Relaxed structures: R-3c MgCO3(10-14) on R-3c Cr2O3(10-11)

2 cells of MgCO3(10-14) on 3 of Cr2O3(10-11), with [3-2-1-1] along [2-31-1]; the film is strained by +3.1% and +2.1% in the plane and −0.9% along its normal. The learned potential PET-MAD placed the film on the substrate, for up to three pairs of terminations. DFT then relaxed up to 6 Å on each side of the interface, with the rest of the substrate held and the rest of the film rigid, and the same atoms of each slab alone.

The interface (28 C, 54 Cr, 28 Mg and 165 O atoms), relaxed in r2SCAN+rVV10:
275
Lattice="-7.4145 -4.7607 0 7.4145 -4.7607 0 0 0 50.4" pbc="T T F"
O -3.891 -4.734 6.583
O 1.052 -4.734 6.583
O 5.995 -4.734 6.583
Cr -2.403 -5.36 7.348
Cr 2.541 -5.36 7.348
Cr 0.069 -0.599 7.348
O -1.182 -6.743 7.455
O 3.761 -6.743 7.455
O 1.289 -1.982 7.455
Cr -4.63 -3.594 7.787
Cr 0.313 -3.594 7.787
Cr 5.256 -3.594 7.787
O 0.961 -8.603 8.087
O -1.51 -3.842 8.087
O 3.433 -3.842 8.087
O -3.256 -6.117 8.905
O 1.687 -6.117 8.905
O -0.785 -1.356 8.905
Cr 0.036 -6.993 9.01
Cr -2.435 -2.232 9.01
Cr 2.508 -2.232 9.01
O -1.398 -8.364 9.566
O -3.869 -3.603 9.566
O 1.074 -3.603 9.566
Cr -2.488 -4.96 10.156
Cr 2.455 -4.96 10.156
Cr -0.017 -0.2 10.156
O -5.678 -5.693 10.335
O -0.735 -5.693 10.335
O 4.208 -5.693 10.335
O 0.76 -7.966 10.803
O -1.712 -3.206 10.803
O 3.231 -3.206 10.803
Cr -4.951 -3.95 11.159
Cr -0.008 -3.95 11.159
Cr 4.935 -3.95 11.159
O -3.454 -5.341 11.7
O 1.489 -5.341 11.7
O 6.432 -5.341 11.7
Cr 0 -6.622 12.028
Cr -2.471 -1.861 12.028
Cr 2.471 -1.861 12.028
O -1.711 -7.494 12.417
O -4.183 -2.733 12.417
O 0.76 -2.733 12.417
O -5.703 -4.965 12.887
O -0.76 -4.965 12.887
O 4.183 -4.965 12.887
Cr -2.471 -5.837 13.277
Cr 2.472 -5.837 13.277
Cr 0 -1.077 13.277
O 0.951 -7.099 13.673
O -1.52 -2.338 13.673
O 3.422 -2.338 13.673
Cr -4.943 -3.6 14.07
Cr 0 -3.6 14.07
Cr 4.943 -3.6 14.07
O -3.232 -4.472 14.459
O 1.711 -4.472 14.459
O 6.654 -4.472 14.459
O -1.711 -6.704 14.93
O 3.232 -6.704 14.93
O 0.76 -1.944 14.93
Cr 0 -7.576 15.319
Cr -2.471 -2.815 15.319
Cr 2.471 -2.815 15.319
O -5.894 -4.077 15.715
O -0.951 -4.077 15.715
O 3.992 -4.077 15.715
Cr -2.471 -5.339 16.112
Cr 2.471 -5.339 16.112
Cr 0 -0.578 16.112
O -4.183 -6.211 16.501
O 0.76 -6.211 16.501
O -1.711 -1.45 16.501
O -0.76 -8.443 16.971
O -3.232 -3.682 16.971
O 1.711 -3.682 16.971
Cr -4.943 -4.554 17.361
Cr 0 -4.554 17.361
Cr 4.943 -4.554 17.361
O -1.521 -5.816 17.757
O 3.422 -5.816 17.757
O 0.951 -1.055 17.757
Cr 0 -7.078 18.154
Cr -2.471 -2.317 18.154
Cr 2.471 -2.317 18.154
O 1.711 -7.949 18.543
O -0.76 -3.189 18.543
O 4.183 -3.189 18.543
O -4.183 -5.421 19.014
O 0.76 -5.421 19.014
O 5.703 -5.421 19.014
Cr -2.466 -6.293 19.406
Cr 2.469 -6.291 19.4
Cr 0.002 -1.525 19.404
O -0.949 -7.559 19.804
O -3.425 -2.804 19.787
O 1.52 -2.786 19.799
Cr -4.961 -4.055 20.171
Cr -0.001 -4.05 20.188
Cr 4.927 -4.054 20.182
O -6.658 -4.927 20.599
O -1.685 -4.935 20.572
O 3.211 -4.913 20.561
O -3.223 -7.163 21.049
O 1.69 -7.164 21.045
O -0.767 -2.406 21.032
Cr -2.459 -3.289 21.415
Cr 2.478 -3.263 21.436
Cr -0.009 -8.037 21.46
O -3.969 -4.563 21.772
O 5.896 -4.549 21.819
O 0.943 -4.506 21.862
Cr 2.423 -5.803 22.234
Cr -2.447 -5.812 22.266
Cr -0.048 -1.09 22.273
O 4.104 -6.655 22.514
O -0.744 -6.647 22.697
O 1.704 -1.908 22.657
O 3.315 -4.127 23.043
O 0.746 -8.929 23.113
O -1.669 -4.164 23.101
Cr -4.859 -4.925 23.391
Cr 5.062 -4.976 23.459
Cr 0.225 -4.937 23.574
O -1.145 -1.631 23.738
O 1.493 -6.317 23.84
O -3.467 -6.195 23.812
Cr -2.686 -2.873 24.036
Cr -0.009 -7.58 24.226
Cr 2.617 -2.788 24.153
O -4.334 -3.776 24.745
O 5.847 -3.79 24.694
O 1.237 -3.878 24.803
O -2.022 -3.241 25.761
O -0.291 -6.049 25.855
O 4.48 -5.973 26.038
O 3.376 -2.849 26.083
O -0.196 -1.184 26.201
O 0.761 -7.937 26.285
C 0.629 -6.681 26.527
Mg 5.972 -4.462 26.544
C -2.453 -2.293 26.538
Mg -4.89 -4.418 26.629
C -3.159 -6.907 26.732
O -3.152 -5.633 26.704
Mg 1.999 -4.202 26.7
Mg -1.254 -4.542 26.945
C 0.54 -1.871 26.933
O 0.369 -3.137 27.142
O -2.292 -7.541 27.45
O 1.357 -6.06 27.376
O 1.552 -1.295 27.533
O -2.376 -2.573 27.759
O -4.676 -3.729 28.637
O 6.397 -5.038 28.684
O 2.672 -3.723 28.703
O -1.02 -5.081 28.82
O -0.14 -7.851 29.342
C -0.179 -9.144 29.399
Mg 1.696 -6.773 29.425
O 3.497 -5.655 29.433
C -3.883 -4.368 29.437
C 3.497 -4.372 29.44
Mg -2.038 -6.809 29.455
O -3.863 -5.655 29.453
Mg 1.691 -1.978 29.468
C -0.195 -4.407 29.566
O -0.236 -3.136 29.631
Mg -2.062 -1.963 29.55
O 0.675 -5.067 30.243
O -6.791 -5.015 30.191
O -3.117 -3.703 30.231
O 4.332 -3.726 30.194
O 2.005 -7.414 31.402
O -1.767 -6.107 31.416
O 2.005 -2.653 31.402
O -1.767 -1.346 31.416
O -0.856 -7.993 32.184
C -0.919 -6.708 32.179
C 2.78 -6.722 32.166
O -4.702 -5.437 32.163
O 2.712 -5.437 32.163
Mg -6.486 -4.333 32.173
Mg -2.78 -4.335 32.174
Mg 0.928 -4.333 32.173
Mg 4.635 -4.335 32.174
O -0.856 -3.232 32.184
C 2.78 -1.962 32.166
C -0.919 -1.948 32.179
O -0.149 -6.014 32.944
O -3.788 -2.562 32.931
O 3.627 -2.562 32.931
O -0.149 -1.253 32.944
O 1.234 -8.487 34.106
O -2.409 -5.034 34.092
O 5.006 -5.034 34.092
O 1.234 -3.727 34.106
O -1.702 -7.817 34.853
Mg -3.486 -6.713 34.863
Mg 0.221 -6.715 34.864
Mg 3.929 -6.713 34.863
O -5.27 -5.612 34.874
O 2.144 -5.612 34.874
C -5.333 -4.328 34.869
C -1.633 -4.342 34.856
C 2.081 -4.328 34.869
C 5.781 -4.342 34.856
O -1.702 -3.057 34.853
Mg 0.221 -1.955 34.864
O -0.787 -4.942 35.621
O 6.627 -4.942 35.621
O -4.562 -3.634 35.634
O 2.852 -3.634 35.634
O 0.592 -7.414 36.782
O -3.18 -6.107 36.796
O 4.235 -6.107 36.796
O 0.592 -2.653 36.782
C 1.367 -6.722 37.546
O -6.115 -5.437 37.543
O 1.299 -5.437 37.543
C 1.367 -1.962 37.546
Mg -0.485 -9.093 37.553
O -2.269 -7.993 37.565
C -2.333 -6.708 37.56
Mg -4.193 -4.335 37.554
Mg -0.485 -4.333 37.553
Mg 3.222 -4.335 37.554
O -2.269 -3.232 37.565
C -2.333 -1.948 37.56
O 2.214 -7.323 38.312
O -1.562 -6.014 38.324
O 2.214 -2.562 38.312
O -1.562 -1.253 38.324
O -0.185 -8.416 39.493
O -3.914 -4.946 39.499
O 3.501 -4.946 39.499
O -0.185 -3.655 39.493
C 0.642 -9.058 40.236
C -3.075 -4.304 40.233
C 0.642 -4.297 40.236
C 4.34 -4.304 40.233
Mg -1.21 -6.699 40.274
Mg 2.495 -6.666 40.277
O 0.634 -5.582 40.276
O -3.075 -3.021 40.264
O 4.339 -3.021 40.264
Mg -1.21 -1.938 40.274
Mg 2.495 -1.905 40.277
O 0.634 -0.821 40.276
O -2.233 -4.967 40.945
O 5.181 -4.967 40.945
O 1.484 -8.397 40.952
O 1.484 -3.636 40.952
O -0.926 -7.327 42.242
O -4.631 -6.038 42.245
O 2.783 -6.038 42.245
O -0.926 -2.567 42.242
Mg -5.611 -4.26 42.85
Mg -1.906 -4.345 42.845
Mg 1.804 -4.26 42.85
Mg 5.509 -4.345 42.845
C -0.038 -6.734 43.009
C -3.742 -6.631 43.01
C 3.673 -6.631 43.01
C -0.038 -1.973 43.009
O -0.042 -5.43 43.069
O -3.748 -3.175 43.069
O 3.667 -3.175 43.069
O -0.042 -0.669 43.069
O 0.793 -7.426 43.651
O -2.909 -5.939 43.65
O 4.506 -5.939 43.65
O 0.793 -2.666 43.651

The strained slab of R-3c MgCO3(10-14) alone (28 C, 28 Mg and 84 O atoms), relaxed in r2SCAN+rVV10:
140
Lattice="-7.4145 -4.7607 0 7.4145 -4.7607 0 0 0 30.72" pbc="T T F"
O 3.435 -7.113 6.582
O -0.272 -5.62 6.58
O 3.429 -2.35 6.583
O -0.271 -0.862 6.584
O 0.572 -7.615 7.163
C -3.147 -6.426 7.222
C 4.271 -6.423 7.221
C 0.564 -6.31 7.222
O -3.138 -5.121 7.164
O 4.278 -5.119 7.159
O 0.572 -2.857 7.161
C 0.566 -1.552 7.224
Mg -1.27 -4.026 7.379
Mg 2.438 -3.951 7.382
Mg 6.145 -4.024 7.378
Mg -4.976 -3.949 7.382
O -2.258 -7.021 7.984
O 1.45 -5.713 7.988
O -2.254 -2.26 7.982
O 1.454 -0.954 7.987
O -0.96 -4.653 9.277
O 6.456 -4.654 9.274
O -4.657 -3.322 9.28
O 2.755 -3.321 9.279
C -0.118 -8.754 9.992
O -0.111 -7.467 9.959
Mg -1.975 -6.384 9.951
Mg 1.732 -6.353 9.955
O -3.817 -5.269 9.964
O 3.597 -5.267 9.972
C -3.817 -3.984 9.997
C -0.12 -3.992 9.996
C 3.597 -3.982 9.996
O -0.112 -2.705 9.961
Mg -1.975 -1.622 9.95
Mg 1.731 -1.592 9.955
O -6.703 -4.639 10.734
O 0.712 -4.638 10.733
O -2.977 -3.339 10.731
O 4.436 -3.339 10.732
O 2.096 -7.038 11.9
O -1.676 -5.731 11.914
O 5.739 -5.731 11.914
O 2.096 -2.277 11.9
Mg 1.019 -8.717 12.671
O -0.765 -7.617 12.682
C -4.543 -6.346 12.664
C -0.828 -6.332 12.677
C 2.871 -6.346 12.664
O -4.611 -5.061 12.661
O 2.803 -5.061 12.661
Mg -2.689 -3.959 12.672
Mg 1.019 -3.956 12.671
Mg 4.726 -3.959 12.672
O -0.765 -2.856 12.682
C -0.828 -1.571 12.677
O -3.697 -6.946 13.429
O 3.718 -6.947 13.429
O -0.058 -5.638 13.442
O -0.058 -0.877 13.442
O 1.325 -8.111 14.604
O -2.318 -4.657 14.59
O 5.097 -4.657 14.59
O 1.325 -3.35 14.604
O -1.611 -7.441 15.351
Mg -3.394 -6.337 15.361
Mg 0.312 -6.339 15.362
Mg 4.02 -6.337 15.361
O -5.179 -5.236 15.373
O 2.235 -5.236 15.373
C -5.242 -3.952 15.367
C -1.543 -3.966 15.354
C 2.172 -3.952 15.367
C 5.872 -3.966 15.354
O -1.611 -2.68 15.351
Mg 0.312 -1.578 15.362
O -0.696 -4.566 16.12
O 6.718 -4.566 16.12
O -4.471 -3.258 16.132
O 2.943 -3.258 16.132
O 0.683 -7.038 17.28
O -3.089 -5.731 17.294
O 4.326 -5.731 17.294
O 0.683 -2.277 17.28
C 1.458 -6.346 18.044
O -6.024 -5.061 18.041
O 1.39 -5.061 18.041
C 1.458 -1.585 18.044
Mg -0.394 -8.717 18.052
O -2.178 -7.617 18.063
C -2.241 -6.332 18.058
Mg -4.102 -3.959 18.052
Mg -0.394 -3.956 18.052
Mg 3.313 -3.959 18.052
O -2.178 -2.856 18.063
C -2.241 -1.571 18.058
O 2.305 -6.947 18.81
O -1.471 -5.638 18.823
O 5.944 -5.638 18.823
O 2.305 -2.186 18.81
O -0.094 -8.04 19.991
O -3.823 -4.57 19.997
O 3.592 -4.57 19.997
O -0.094 -3.279 19.991
C 0.733 -8.682 20.735
C -2.984 -3.928 20.731
C 0.733 -3.921 20.735
C 4.431 -3.928 20.731
O -2.985 -7.405 20.762
Mg -4.828 -6.29 20.775
Mg -1.119 -6.323 20.772
Mg 2.586 -6.29 20.775
O -6.69 -5.205 20.774
O 0.725 -5.205 20.774
O -2.985 -2.644 20.762
Mg -1.119 -1.562 20.772
O -2.142 -4.591 21.443
O 5.272 -4.591 21.443
O 1.575 -8.021 21.451
O 1.575 -3.26 21.451
O -0.835 -6.951 22.74
O -4.54 -5.662 22.744
O 2.874 -5.662 22.744
O -0.835 -2.19 22.74
Mg -1.815 -3.969 23.343
Mg 5.6 -3.969 23.343
Mg -5.52 -3.883 23.348
Mg 1.894 -3.883 23.348
C 0.053 -6.358 23.507
C -3.651 -6.255 23.508
C 3.764 -6.255 23.508
C 0.053 -1.597 23.507
O 0.049 -5.054 23.567
O -3.657 -2.798 23.567
O 3.757 -2.798 23.567
O 0.049 -0.293 23.567
O 0.884 -7.05 24.149
O -2.818 -5.563 24.148
O 4.597 -5.563 24.148
O 0.884 -2.289 24.149
